Relaxed structures from a DFT study of Al on Zr's site next to interstitial H in ZrO2 (P21/c)

They can include metastable forms and reference structures, such as a clean host or a free molecule. Learned potentials proposed many of the starting structures, and made any amorphous part.

A periodic cell (AlHO96Zr47), relaxed in HSE06:
145
Lattice="-4.2653 -10.3944 -5.2491 4.2653 -10.3944 5.2491 -11.1837 5.1972 5.2491" pbc="T T T"
Zr -3.369 -10.175 -3.725
O -4.938 -9.053 -2.754
O -4.467 -11.727 -2.501
O -4.495 -6.511 -2.506
O -2.605 -14.696 -1.831
O -7.758 -9.501 -1.848
O -2.602 -9.487 -1.849
O -2.618 -4.271 -1.847
Zr -6.054 -10.612 -1.534
Zr -6.043 -5.406 -1.522
Zr -3.8 -13.211 -1.101
Zr -8.942 -8.026 -1.119
Zr -3.816 -8.008 -1.114
O -2.121 -17.298 -0.78
O -7.25 -12.097 -0.777
O -2.099 -12.089 -0.785
O -12.404 -6.897 -0.778
O -7.259 -6.873 -0.788
O -2.114 -6.883 -0.803
O -0.229 -19.526 -0.124
O -5.369 -14.349 -0.119
O -0.232 -14.33 -0.116
O -10.518 -9.123 -0.135
O -5.387 -9.121 -0.133
O -0.223 -9.13 -0.142
O -10.515 -3.922 -0.145
O -5.404 -3.94 -0.121
O -0.22 -3.928 -0.121
O -4.92 -11.66 0.121
O -4.921 -6.46 0.116
O -10.072 -6.449 0.126
O -4.797 -1.464 0.336
O -8.165 -3.473 0.714
O -3.058 -13.868 0.797
O -8.189 -8.693 0.78
O -3.059 -8.676 0.759
O -13.339 -3.496 0.784
O -3.008 -3.549 0.769
Zr -1.365 -17.97 1.086
Zr -6.487 -12.769 1.096
Zr -1.369 -12.732 1.141
Zr -11.634 -7.569 1.106
Zr -6.486 -7.573 1.094
Zr -1.348 -7.564 1.076
Zr -11.647 -2.366 1.1
Zr -1.346 -2.388 1.097
Zr -6.432 -2.376 1.161
Zr -4.251 -15.379 1.513
Zr 0.889 -15.349 1.531
Zr -9.399 -10.17 1.527
Zr -4.244 -10.164 1.51
Zr 0.891 -10.18 1.53
Zr -9.374 -4.953 1.512
Zr -4.234 -4.977 1.516
Zr 0.903 -4.982 1.528
Zr -4.265 0.17 1.479
O -2.555 -16.482 1.838
O -7.688 -11.292 1.838
O -2.514 -11.207 1.823
O -12.843 -6.094 1.837
O -7.689 -6.088 1.833
O -2.55 -6.109 1.843
O -7.702 -0.907 1.833
O -2.524 -0.901 1.847
O -5.819 -14.265 2.505
O -0.67 -14.204 2.509
O -10.965 -9.057 2.502
O -5.8 -9.068 2.503
O -0.725 -9.064 2.461
O -10.954 -3.854 2.483
O -5.8 -3.862 2.515
O -0.666 -3.87 2.506
O -5.816 1.324 2.461
O -5.356 -16.924 2.746
O -5.352 -11.734 2.747
O -5.365 -6.54 2.744
O -0.216 -6.548 2.74
O -10.525 -1.32 2.743
O -10.513 -11.728 2.761
O -10.51 -6.519 2.759
O -5.392 -1.33 2.817
O -0.319 -11.605 2.863
O -8.633 -14.7 3.409
O -3.457 -14.621 3.382
Al -1.768 -10.373 3.38
O -8.631 -9.486 3.407
O -3.42 -9.482 3.383
O 1.673 -9.471 3.378
O -8.61 -4.263 3.377
O -3.479 -4.3 3.412
O -8.639 0.916 3.404
Zr -6.937 -15.833 3.721
Zr -12.092 -10.628 3.741
Zr -6.935 -10.608 3.722
Zr -12.088 -5.416 3.723
Zr -6.926 -5.427 3.725
Zr -1.777 -5.429 3.718
Zr -12.114 -0.192 3.72
Zr -6.942 -0.215 3.737
Zr -4.728 -13.24 4.123
Zr 0.42 -8.07 4.143
Zr -4.663 -8.045 4.131
Zr -9.843 -2.813 4.143
Zr -9.841 -13.215 4.151
Zr 0.408 -13.142 4.171
Zr -9.855 -8.019 4.156
Zr -4.685 -2.827 4.171
Zr -9.848 2.386 4.16
O -2.92 -11.835 4.44
O -8.124 -12.095 4.46
O 2.156 -12.075 4.473
O -8.15 -6.877 4.465
O -2.987 -6.902 4.462
O -8.146 -1.684 4.474
H -3.43 -11.076 4.75
O -1.102 -9.33 4.985
O -6.264 -9.133 5.128
O -6.257 -3.94 5.133
O -10.963 -11.666 5.378
O -5.772 -11.656 5.361
O -10.962 -6.474 5.411
O -5.803 -6.469 5.37
O -0.665 -6.508 5.37
O -10.961 -1.259 5.364
O -5.814 -1.267 5.401
O -10.953 3.931 5.369
O -9.072 -8.699 6.02
O -3.923 -8.736 6.009
O 1.187 -8.705 6.025
O -9.081 -3.512 6.018
O -3.918 -3.511 6.044
O -9.072 1.694 6.039
Zr -7.378 -7.572 6.34
Zr -2.235 -7.606 6.332
Zr -7.382 -2.381 6.358
Zr -5.158 -10.171 6.802
Zr -5.134 -4.988 6.776
O -8.584 -11.28 7.075
O -8.602 -6.117 7.099
O -3.43 -6.137 7.09
O -8.581 -0.907 7.097
O -6.713 -9.047 7.757
O -6.698 -3.866 7.751
O -6.253 -6.525 7.994
Zr -7.823 -5.419 8.971

A periodic cell (AlHO96Zr47, charge -2), relaxed in HSE06:
145
Lattice="-4.2653 -10.3944 -5.2491 4.2653 -10.3944 5.2491 -11.1837 5.1972 5.2491" pbc="T T T"
Zr -3.446 -10.104 -3.772
O -4.937 -9.035 -2.667
O -4.494 -11.725 -2.485
O -4.308 -6.402 -2.331
O -2.602 -14.677 -1.856
O -2.594 -9.484 -1.856
O -7.777 -9.504 -1.823
O -2.566 -4.261 -1.839
Zr -5.993 -5.486 -1.553
Zr -6.024 -10.563 -1.531
Zr -3.809 -13.208 -1.111
Zr -8.959 -8.014 -1.097
Zr -3.822 -8.014 -1.125
O -2.186 -17.259 -0.824
O -7.237 -12.092 -0.792
O -2.098 -12.089 -0.792
O -12.41 -6.859 -0.796
O -7.256 -6.908 -0.771
O -2.062 -6.916 -0.791
O -5.35 -14.336 -0.142
O -0.225 -14.331 -0.132
O -10.533 -9.13 -0.127
O -5.393 -9.133 -0.077
O -0.212 -9.133 -0.131
O -5.364 -3.951 -0.133
O -10.513 -3.927 -0.141
O -0.222 -3.945 -0.117
O -0.544 -19.346 0.026
O -4.911 -11.661 0.135
O -10.067 -6.456 0.12
O 0.081 -16.888 0.189
O -4.943 -6.492 0.17
Al -1.559 -17.958 0.778
O -3.013 -13.912 0.765
O -8.21 -8.705 0.798
O -3.04 -8.713 0.783
O -8.176 -3.52 0.763
O -3.06 -3.505 0.783
O -13.385 -3.416 0.862
Zr -6.477 -12.792 1.09
Zr -1.322 -12.77 1.094
Zr -6.504 -7.588 1.119
Zr -1.343 -7.582 1.081
Zr -11.654 -7.544 1.098
Zr -11.639 -2.353 1.095
Zr -6.476 -2.38 1.09
Zr -1.375 -2.375 1.122
Zr -4.14 -15.434 1.503
Zr 0.851 -15.434 1.531
Zr -9.411 -10.181 1.543
Zr -4.254 -10.173 1.532
Zr 0.929 -10.181 1.54
Zr -9.398 -4.975 1.521
Zr -4.264 -4.986 1.513
Zr 0.902 -4.97 1.519
Zr -4.222 0.264 1.513
O -2.409 -16.589 1.787
O -7.701 -11.317 1.846
O -2.551 -11.31 1.839
O -12.864 -6.07 1.809
O -2.554 -6.102 1.823
O -7.696 -0.908 1.83
O -2.553 -0.875 1.842
O -7.706 -6.105 1.86
O -5.737 -14.284 2.465
O -0.659 -14.24 2.49
O -10.969 -9.051 2.502
O -5.824 -9.066 2.523
O -0.678 -9.073 2.487
O -10.957 -3.852 2.488
O -5.823 -3.865 2.5
O -0.674 -3.869 2.498
O -5.828 1.337 2.494
O -5.348 -16.933 2.732
O -0.21 -11.721 2.743
O -10.522 -6.522 2.742
O -0.232 -6.532 2.729
O -10.501 -1.327 2.745
O -5.368 -1.333 2.745
O -10.536 -11.741 2.776
O -5.369 -11.747 2.753
O -5.376 -6.532 2.77
O -8.466 -14.529 3.265
O -3.436 -14.733 3.373
O -8.636 -9.493 3.414
O -3.493 -9.503 3.417
O 1.656 -9.486 3.414
O -8.629 -4.285 3.407
O -3.483 -4.293 3.384
O -8.632 0.909 3.408
Zr -6.926 -15.784 3.682
Zr -6.954 -10.651 3.738
Zr -12.087 -10.63 3.747
Zr -1.783 -10.624 3.717
Zr -12.109 -5.404 3.697
Zr -6.933 -5.415 3.742
Zr -1.788 -5.415 3.714
Zr -12.089 -0.212 3.724
Zr -6.927 -0.217 3.719
Zr -4.662 -13.252 4.118
Zr 0.483 -13.21 4.139
Zr 0.425 -8.028 4.125
Zr -4.671 -2.809 4.14
Zr -9.909 -13.311 4.247
Zr -9.845 -8.019 4.161
Zr -4.708 -8.023 4.163
Zr -9.841 -2.814 4.151
Zr -9.846 2.391 4.156
O -2.978 -12.113 4.449
H -10.075 -15.231 4.524
O -8.171 -12.082 4.497
O 2.155 -12.068 4.477
O -8.146 -6.883 4.479
O -2.999 -6.896 4.454
O -8.129 -1.693 4.465
O -6.27 -9.142 5.138
O -1.138 -9.133 5.111
O -6.251 -3.925 5.139
O -5.792 -11.666 5.366
O -0.659 -11.649 5.37
O -10.947 -6.464 5.375
O -5.813 -6.464 5.386
O -0.672 -6.465 5.356
O -10.931 -1.27 5.374
O -5.799 -1.266 5.381
O -11.027 3.873 5.437
O -9.095 -8.692 6.042
O -3.929 -8.701 6.033
O 1.171 -8.621 6.042
O -9.066 -3.497 6.034
O -3.89 -3.534 5.965
O -9.073 1.706 6.027
Zr -2.221 -7.575 6.341
Zr -7.4 -7.57 6.375
Zr -7.372 -2.366 6.363
Zr -5.137 -10.173 6.774
Zr -5.119 -4.954 6.786
O -8.55 -11.254 7.08
O -8.553 -6.08 7.123
O -3.436 -6.115 7.078
O -8.58 -0.893 7.079
O -6.691 -9.048 7.759
O -6.713 -3.864 7.768
O -6.224 -6.523 8.016
Zr -7.744 -5.35 9.055

A periodic cell (AlHO96Zr47), relaxed in DD-r2SCAN (20.6% exact exchange):
145
Lattice="-4.2734 -10.3983 -5.2344 4.2734 -10.3983 5.2344 -11.1317 5.1992 5.2344" pbc="T T T"
Zr -3.376 -10.184 -3.714
O -4.942 -9.055 -2.74
O -4.459 -11.734 -2.499
O -4.485 -6.516 -2.504
O -2.623 -14.724 -1.805
O -7.76 -9.525 -1.822
O -2.619 -9.514 -1.823
O -2.634 -4.296 -1.822
Zr -6.043 -10.61 -1.529
Zr -6.029 -5.403 -1.518
Zr -3.796 -13.21 -1.098
Zr -8.924 -8.023 -1.113
Zr -3.811 -8.007 -1.11
O -2.103 -17.327 -0.796
O -7.217 -12.123 -0.793
O -2.081 -12.115 -0.8
O -12.355 -6.923 -0.794
O -7.227 -6.895 -0.803
O -2.094 -6.91 -0.819
O -0.236 -19.535 -0.116
O -5.363 -14.354 -0.112
O -0.242 -14.336 -0.107
O -10.497 -9.129 -0.124
O -5.381 -9.126 -0.125
O -0.232 -9.136 -0.132
O -10.493 -3.926 -0.136
O -5.397 -3.94 -0.115
O -0.228 -3.932 -0.114
O -4.899 -11.661 0.115
O -10.035 -6.451 0.12
O -4.9 -6.459 0.11
O -4.78 -1.459 0.326
O -8.151 -3.458 0.728
O -3.064 -13.851 0.813
O -8.179 -8.675 0.799
O -3.065 -8.658 0.776
O -13.315 -3.476 0.803
O -3.011 -3.531 0.786
Zr -1.357 -17.983 1.083
Zr -6.463 -12.779 1.094
Zr -1.361 -12.742 1.138
Zr -11.596 -7.578 1.104
Zr -6.463 -7.581 1.092
Zr -1.339 -7.573 1.075
Zr -11.609 -2.372 1.099
Zr -1.338 -2.393 1.096
Zr -6.411 -2.379 1.157
Zr -4.235 -15.389 1.508
Zr 0.891 -15.361 1.527
Zr -9.369 -10.18 1.525
Zr -4.227 -10.173 1.508
Zr 0.889 -10.189 1.531
Zr -9.344 -4.962 1.51
Zr -4.219 -4.984 1.514
Zr 0.904 -4.99 1.525
Zr -4.251 0.167 1.478
O -2.524 -16.465 1.813
O -7.643 -11.274 1.815
O -2.486 -11.192 1.803
O -12.783 -6.074 1.814
O -7.644 -6.069 1.811
O -2.52 -6.09 1.82
O -7.662 -0.89 1.815
O -2.497 -0.88 1.823
O -5.8 -14.269 2.505
O -0.665 -14.207 2.508
O -10.933 -9.059 2.504
O -5.781 -9.07 2.504
O -0.723 -9.066 2.466
O -10.922 -3.855 2.485
O -5.781 -3.86 2.514
O -0.662 -3.869 2.505
O -5.8 1.326 2.465
O -5.321 -16.933 2.732
O -10.466 -11.735 2.749
O -5.319 -11.741 2.734
O -0.198 -6.552 2.727
O -10.462 -6.523 2.746
O -5.332 -6.544 2.731
O -10.479 -1.325 2.732
O -5.359 -1.33 2.803
O -0.307 -11.608 2.854
O -8.611 -14.729 3.419
O -3.446 -14.643 3.389
Al -1.755 -10.376 3.374
O -8.611 -9.512 3.419
O -3.408 -9.506 3.39
O 1.666 -9.496 3.39
O -8.587 -4.285 3.386
O -3.473 -4.324 3.423
O -8.618 0.894 3.416
Zr -6.902 -15.835 3.711
Zr -12.043 -10.626 3.732
Zr -6.9 -10.607 3.713
Zr -12.038 -5.412 3.714
Zr -6.89 -5.424 3.715
Zr -1.757 -5.425 3.709
Zr -12.064 -0.189 3.712
Zr -6.907 -0.211 3.729
Zr -9.798 -13.215 4.14
Zr -4.701 -13.241 4.113
Zr 0.432 -8.067 4.133
Zr -9.813 -8.016 4.147
Zr -4.635 -8.044 4.121
Zr -9.801 -2.809 4.135
Zr -9.806 2.391 4.15
Zr 0.423 -13.143 4.158
Zr -4.658 -2.822 4.16
O -8.067 -12.123 4.429
O 2.182 -12.102 4.442
O -2.886 -11.85 4.414
O -8.095 -6.901 4.435
O -2.945 -6.927 4.431
O -8.091 -1.707 4.447
H -3.404 -11.1 4.723
O -1.094 -9.329 4.984
O -6.234 -9.139 5.12
O -6.228 -3.944 5.126
O -5.728 -11.658 5.342
O -5.757 -6.471 5.35
O -0.635 -6.505 5.349
O -10.903 -1.258 5.345
O -10.894 3.935 5.349
O -10.905 -11.669 5.357
O -10.904 -6.474 5.392
O -5.77 -1.267 5.381
O -9.04 -8.681 6.024
O -3.905 -8.718 6.012
O 1.187 -8.686 6.029
O -9.05 -3.492 6.024
O -3.9 -3.49 6.048
O -9.04 1.717 6.043
Zr -7.331 -7.58 6.323
Zr -2.199 -7.618 6.311
Zr -7.336 -2.388 6.342
Zr -5.119 -10.179 6.784
Zr -5.092 -4.997 6.757
O -8.516 -11.263 7.037
O -8.536 -6.099 7.063
O -3.376 -6.119 7.052
O -8.514 -0.885 7.06
O -6.671 -9.049 7.742
O -6.656 -3.867 7.736
O -6.197 -6.531 7.966
Zr -7.764 -5.416 8.947

A periodic cell (AlHO96Zr47, charge -2), relaxed in DD-r2SCAN (20.6% exact exchange):
145
Lattice="-4.2734 -10.3983 -5.2344 4.2734 -10.3983 5.2344 -11.1317 5.1992 5.2344" pbc="T T T"
Zr -3.457 -10.108 -3.768
O -4.95 -9.017 -2.669
O -4.488 -11.723 -2.485
O -4.301 -6.401 -2.33
O -2.622 -14.704 -1.829
O -7.781 -9.524 -1.801
O -2.621 -9.512 -1.828
O -2.583 -4.277 -1.813
Zr -6.016 -10.557 -1.529
Zr -5.984 -5.482 -1.548
Zr -3.807 -13.204 -1.107
Zr -8.943 -8.009 -1.093
Zr -3.82 -8.008 -1.124
O -2.17 -17.285 -0.826
O -7.206 -12.11 -0.81
O -2.081 -12.115 -0.809
O -12.37 -6.873 -0.809
O -7.231 -6.925 -0.78
O -2.047 -6.938 -0.808
O -5.345 -14.34 -0.135
O -0.233 -14.337 -0.124
O -10.516 -9.131 -0.119
O -5.388 -9.136 -0.074
O -0.223 -9.135 -0.124
O -5.362 -3.952 -0.126
O -10.495 -3.925 -0.133
O -0.235 -3.945 -0.107
O -0.557 -19.358 0.025
O -4.893 -11.662 0.129
O -10.035 -6.453 0.115
O 0.086 -16.896 0.188
O -4.926 -6.492 0.165
Al -1.554 -17.976 0.788
O -3.019 -13.897 0.781
O -8.202 -8.687 0.814
O -3.048 -8.69 0.801
O -8.168 -3.498 0.779
O -3.073 -3.48 0.801
O -13.364 -3.381 0.892
Zr -6.456 -12.799 1.088
Zr -1.316 -12.778 1.092
Zr -6.485 -7.592 1.118
Zr -1.339 -7.587 1.08
Zr -11.619 -7.548 1.097
Zr -11.603 -2.353 1.097
Zr -6.456 -2.383 1.088
Zr -1.37 -2.379 1.12
Zr -4.125 -15.443 1.5
Zr 0.854 -15.441 1.526
Zr -9.384 -10.187 1.542
Zr -4.241 -10.178 1.528
Zr 0.925 -10.186 1.535
Zr -9.371 -4.979 1.519
Zr -4.251 -4.99 1.51
Zr 0.901 -4.975 1.519
Zr -4.211 0.261 1.509
O -2.387 -16.585 1.771
O -7.664 -11.303 1.828
O -2.526 -11.291 1.816
O -7.667 -6.084 1.84
O -2.527 -6.078 1.799
O -12.81 -6.046 1.786
O -7.657 -0.886 1.81
O -2.527 -0.851 1.817
O -5.717 -14.284 2.462
O -0.658 -14.243 2.49
O -10.94 -9.05 2.503
O -5.809 -9.065 2.522
O -0.678 -9.071 2.488
O -5.808 -3.861 2.501
O -0.672 -3.863 2.499
O -10.928 -3.849 2.49
O -5.813 1.343 2.495
O -5.319 -16.937 2.72
O -5.341 -11.75 2.741
O -0.197 -11.724 2.729
O -10.48 -6.523 2.73
O -0.218 -6.532 2.719
O -10.456 -1.325 2.734
O -5.338 -1.33 2.731
O -10.491 -11.746 2.768
O -5.347 -6.533 2.758
O -8.43 -14.528 3.257
O -3.429 -14.753 3.38
O -8.615 -9.512 3.423
O -3.489 -9.524 3.426
O 1.644 -9.509 3.422
O -8.611 -4.304 3.417
O -3.479 -4.312 3.391
O -8.612 0.894 3.419
Zr -6.892 -15.781 3.672
Zr -12.041 -10.631 3.743
Zr -6.921 -10.646 3.729
Zr -1.766 -10.619 3.708
Zr -12.065 -5.397 3.688
Zr -6.901 -5.409 3.733
Zr -1.77 -5.409 3.706
Zr -12.043 -0.203 3.717
Zr -6.897 -0.209 3.711
Zr -4.638 -13.248 4.108
Zr 0.488 -13.208 4.128
Zr -9.807 -8.013 4.149
Zr 0.436 -8.023 4.118
Zr -9.801 -2.806 4.142
Zr -4.646 -2.801 4.126
Zr -9.809 2.402 4.148
Zr -9.863 -13.308 4.244
Zr -4.684 -8.018 4.152
O -2.94 -12.134 4.419
O 2.172 -12.088 4.445
O -2.962 -6.916 4.424
O -8.078 -1.711 4.439
O -8.124 -12.094 4.478
O -8.094 -6.903 4.45
H -10.001 -15.226 4.556
O -6.243 -9.143 5.131
O -1.125 -9.135 5.105
O -6.226 -3.924 5.133
O -5.749 -11.665 5.346
O -0.634 -11.649 5.35
O -0.647 -6.463 5.338
O -10.893 -6.461 5.354
O -5.772 -6.46 5.367
O -10.877 -1.265 5.356
O -5.758 -1.262 5.363
O -10.979 3.875 5.415
O -9.064 -8.669 6.044
O -3.913 -8.681 6.034
O 1.176 -8.607 6.042
O -9.036 -3.475 6.038
O -3.871 -3.514 5.956
O -9.043 1.73 6.031
Zr -2.193 -7.58 6.326
Zr -7.357 -7.574 6.359
Zr -7.327 -2.371 6.35
Zr -5.101 -10.178 6.757
Zr -5.083 -4.954 6.767
O -8.482 -11.228 7.045
O -3.39 -6.097 7.043
O -8.517 -0.873 7.047
O -8.491 -6.058 7.086
O -6.652 -9.044 7.747
O -6.669 -3.863 7.76
O -6.173 -6.519 7.993
Zr -7.698 -5.348 9.032

A periodic cell (AlHO96Zr47), relaxed in r2SCAN:
145
Lattice="-4.2817 -10.4501 -5.2588 4.2817 -10.4501 5.2588 -11.1779 5.2251 5.2588" pbc="T T T"
Zr -3.385 -10.23 -3.734
O -4.959 -9.099 -2.754
O -4.468 -11.793 -2.51
O -4.494 -6.549 -2.515
O -2.629 -14.8 -1.809
O -7.784 -9.574 -1.827
O -2.625 -9.564 -1.827
O -2.641 -4.321 -1.826
Zr -6.06 -10.668 -1.534
Zr -6.046 -5.434 -1.523
Zr -3.81 -13.281 -1.105
Zr -8.956 -8.068 -1.121
Zr -3.825 -8.051 -1.118
O -2.109 -17.417 -0.804
O -7.242 -12.187 -0.802
O -2.088 -12.178 -0.808
O -12.398 -6.96 -0.802
O -7.252 -6.931 -0.812
O -2.1 -6.948 -0.828
O -0.24 -19.634 -0.119
O -5.385 -14.426 -0.114
O -0.245 -14.409 -0.109
O -10.537 -9.174 -0.127
O -5.404 -9.171 -0.128
O -0.235 -9.183 -0.134
O -5.419 -3.96 -0.117
O -0.231 -3.953 -0.116
O -10.533 -3.945 -0.139
O -4.914 -11.718 0.116
O -10.068 -6.481 0.123
O -4.914 -6.491 0.112
O -4.792 -1.467 0.329
O -8.181 -3.473 0.734
O -3.076 -13.917 0.82
O -8.209 -8.715 0.806
O -3.076 -8.699 0.783
O -13.363 -3.49 0.811
O -3.021 -3.546 0.795
Zr -1.362 -18.068 1.09
Zr -6.486 -12.837 1.101
Zr -1.367 -12.801 1.146
Zr -11.636 -7.61 1.112
Zr -6.485 -7.613 1.099
Zr -1.343 -7.607 1.083
Zr -11.65 -2.379 1.106
Zr -1.341 -2.4 1.103
Zr -6.432 -2.386 1.164
Zr -4.254 -15.461 1.513
Zr 0.89 -15.433 1.532
Zr -9.406 -10.225 1.529
Zr -4.249 -10.218 1.51
Zr 0.889 -10.235 1.536
Zr -9.38 -4.98 1.514
Zr -4.238 -5.004 1.518
Zr 0.903 -5.01 1.53
Zr -4.27 0.171 1.481
O -2.536 -16.544 1.817
O -7.673 -11.327 1.819
O -2.501 -11.247 1.809
O -12.831 -6.102 1.818
O -7.673 -6.096 1.815
O -2.531 -6.118 1.824
O -7.69 -0.891 1.82
O -2.507 -0.88 1.826
O -5.828 -14.339 2.515
O -0.673 -14.276 2.518
O -10.979 -9.104 2.514
O -5.81 -9.114 2.513
O -0.734 -9.112 2.477
O -10.967 -3.873 2.495
O -5.807 -3.879 2.526
O -0.671 -3.888 2.515
O -5.826 1.334 2.475
O -5.341 -17.017 2.746
O -5.339 -11.8 2.747
O -5.351 -6.578 2.746
O -0.198 -6.587 2.741
O -10.516 -1.332 2.745
O -10.503 -11.794 2.763
O -10.5 -6.556 2.761
O -5.378 -1.337 2.818
O -0.314 -11.666 2.872
O -8.646 -14.804 3.44
O -3.461 -14.716 3.408
Al -1.769 -10.433 3.394
O -8.646 -9.562 3.439
O -3.425 -9.552 3.406
O 1.668 -9.547 3.41
O -8.622 -4.309 3.407
O -3.489 -4.349 3.444
O -8.653 0.896 3.435
Zr -6.929 -15.918 3.731
Zr -6.928 -10.665 3.732
Zr -6.917 -5.456 3.735
Zr -1.766 -5.458 3.728
Zr -12.084 -5.445 3.733
Zr -12.11 -0.194 3.731
Zr -6.935 -0.216 3.749
Zr -12.089 -10.684 3.752
Zr -4.725 -13.311 4.129
Zr -4.659 -8.089 4.138
Zr -9.84 -13.286 4.158
Zr 0.417 -13.212 4.175
Zr -9.856 -8.061 4.164
Zr 0.426 -8.113 4.15
Zr -9.843 -2.828 4.151
Zr -4.681 -2.842 4.177
Zr -9.848 2.398 4.166
O -8.102 -12.186 4.445
O -2.898 -11.906 4.433
O -2.961 -6.964 4.448
O 2.185 -12.166 4.457
O -8.13 -6.938 4.451
O -8.126 -1.718 4.463
H -3.429 -11.161 4.754
O -1.104 -9.384 5.004
O -6.265 -9.185 5.142
O -6.26 -3.964 5.149
O -10.947 -11.726 5.384
O -5.752 -11.716 5.368
O -10.947 -6.507 5.42
O -5.782 -6.502 5.376
O -0.641 -6.537 5.376
O -10.946 -1.263 5.371
O -5.794 -1.272 5.407
O -10.936 3.955 5.375
O -3.926 -8.759 6.043
O -9.08 -8.722 6.056
O 1.183 -8.726 6.061
O -9.09 -3.506 6.056
O -3.922 -3.504 6.08
O -9.08 1.729 6.076
Zr -2.214 -7.649 6.345
Zr -7.363 -7.613 6.355
Zr -7.368 -2.395 6.374
Zr -5.147 -10.226 6.813
Zr -5.122 -5.016 6.786
O -8.555 -11.315 7.065
O -8.575 -6.127 7.091
O -3.398 -6.147 7.081
O -8.553 -0.887 7.088
O -6.708 -9.093 7.776
O -6.693 -3.885 7.771
O -6.226 -6.564 8.005
Zr -7.801 -5.448 8.991

A periodic cell (AlHO96Zr47, charge -2), relaxed in r2SCAN:
145
Lattice="-4.2817 -10.4501 -5.2588 4.2817 -10.4501 5.2588 -11.1779 5.2251 5.2588" pbc="T T T"
Zr -3.467 -10.154 -3.79
O -4.973 -9.044 -2.696
O -4.497 -11.777 -2.497
O -4.31 -6.43 -2.338
O -2.629 -14.781 -1.832
O -7.805 -9.571 -1.807
O -2.634 -9.564 -1.833
O -2.589 -4.301 -1.816
Zr -6.003 -5.514 -1.552
Zr -6.034 -10.613 -1.535
Zr -3.822 -13.274 -1.115
Zr -8.977 -8.053 -1.099
Zr -3.834 -8.049 -1.133
O -2.176 -17.377 -0.826
O -7.231 -12.17 -0.819
O -2.088 -12.179 -0.818
O -7.256 -6.963 -0.787
O -2.051 -6.976 -0.818
O -12.413 -6.91 -0.817
O -5.367 -14.412 -0.137
O -0.237 -14.413 -0.125
O -10.557 -9.178 -0.12
O -5.409 -9.181 -0.081
O -0.228 -9.182 -0.126
O -5.385 -3.973 -0.127
O -0.239 -3.966 -0.109
O -10.536 -3.945 -0.135
O -0.562 -19.46 0.02
O -4.907 -11.718 0.129
O -10.067 -6.485 0.118
O 0.086 -16.986 0.199
O -4.941 -6.523 0.167
Al -1.555 -18.072 0.803
O -3.03 -13.963 0.789
O -8.232 -8.729 0.822
O -3.06 -8.729 0.807
O -8.198 -3.513 0.787
O -3.085 -3.493 0.809
O -13.413 -3.393 0.901
Zr -6.477 -12.857 1.095
Zr -1.32 -12.837 1.1
Zr -11.66 -7.58 1.105
Zr -6.508 -7.625 1.126
Zr -1.343 -7.619 1.087
Zr -11.642 -2.36 1.104
Zr -6.478 -2.39 1.096
Zr -1.375 -2.385 1.128
Zr -4.14 -15.516 1.506
Zr 0.852 -15.514 1.531
Zr -9.422 -10.233 1.547
Zr -4.259 -10.223 1.531
Zr 0.923 -10.232 1.539
Zr -9.409 -4.999 1.524
Zr -4.271 -5.01 1.515
Zr 0.901 -4.995 1.524
Zr -4.232 0.267 1.514
O -2.4 -16.668 1.78
O -7.694 -11.358 1.833
O -2.537 -11.344 1.819
O -12.857 -6.072 1.789
O -7.697 -6.112 1.844
O -2.538 -6.104 1.802
O -7.687 -0.888 1.814
O -2.538 -0.851 1.821
O -5.743 -14.355 2.471
O -0.667 -14.311 2.501
O -10.986 -9.095 2.514
O -5.836 -9.11 2.53
O -0.688 -9.115 2.497
O -10.974 -3.867 2.5
O -5.835 -3.879 2.512
O -0.68 -3.88 2.509
O -5.841 1.351 2.506
O -5.339 -17.022 2.735
O -0.198 -11.783 2.743
O -10.518 -6.556 2.744
O -0.218 -6.565 2.733
O -10.492 -1.332 2.747
O -5.358 -1.337 2.747
O -10.53 -11.806 2.786
O -5.359 -11.809 2.754
O -5.366 -6.566 2.772
O -8.464 -14.605 3.277
O -3.446 -14.828 3.4
O -8.65 -9.562 3.443
O -3.506 -9.574 3.445
O 1.645 -9.559 3.441
O -8.646 -4.328 3.438
O -3.496 -4.336 3.412
O -8.647 0.895 3.439
Zr -6.92 -15.864 3.691
Zr -6.948 -10.704 3.748
Zr -1.776 -10.676 3.727
Zr -12.113 -5.429 3.707
Zr -1.779 -5.44 3.726
Zr -12.087 -0.208 3.736
Zr -6.925 -0.215 3.731
Zr -12.089 -10.692 3.766
Zr -6.929 -5.441 3.753
Zr -4.662 -13.318 4.124
Zr 0.483 -13.278 4.145
Zr 0.431 -8.068 4.135
Zr -4.67 -2.82 4.144
Zr -9.849 -8.059 4.166
Zr -4.707 -8.062 4.168
Zr -9.844 -2.825 4.159
Zr -9.851 2.409 4.165
Zr -9.902 -13.378 4.264
O -2.957 -12.197 4.435
O -2.978 -6.953 4.439
O -8.157 -12.158 4.494
O 2.174 -12.151 4.461
O -8.129 -6.941 4.465
O -8.113 -1.721 4.457
H -10.037 -15.304 4.586
O -1.139 -9.181 5.127
O -6.275 -9.189 5.152
O -6.258 -3.944 5.156
O -5.772 -11.722 5.371
O -0.641 -11.706 5.376
O -10.937 -6.493 5.38
O -5.796 -6.492 5.393
O -0.653 -6.495 5.364
O -10.919 -1.271 5.382
O -5.783 -1.268 5.391
O -11.021 3.893 5.439
O -3.892 -3.526 5.989
O -9.105 -8.71 6.077
O -3.934 -8.721 6.066
O 1.172 -8.65 6.075
O -9.076 -3.49 6.071
O -9.082 1.741 6.064
Zr -7.39 -7.608 6.39
Zr -2.207 -7.613 6.357
Zr -7.359 -2.379 6.383
Zr -5.129 -10.224 6.786
Zr -5.111 -4.975 6.795
O -8.521 -11.279 7.073
O -8.532 -6.086 7.114
O -3.41 -6.124 7.07
O -8.557 -0.877 7.078
O -6.688 -9.087 7.781
O -6.705 -3.884 7.796
O -6.201 -6.551 8.031
Zr -7.735 -5.381 9.073
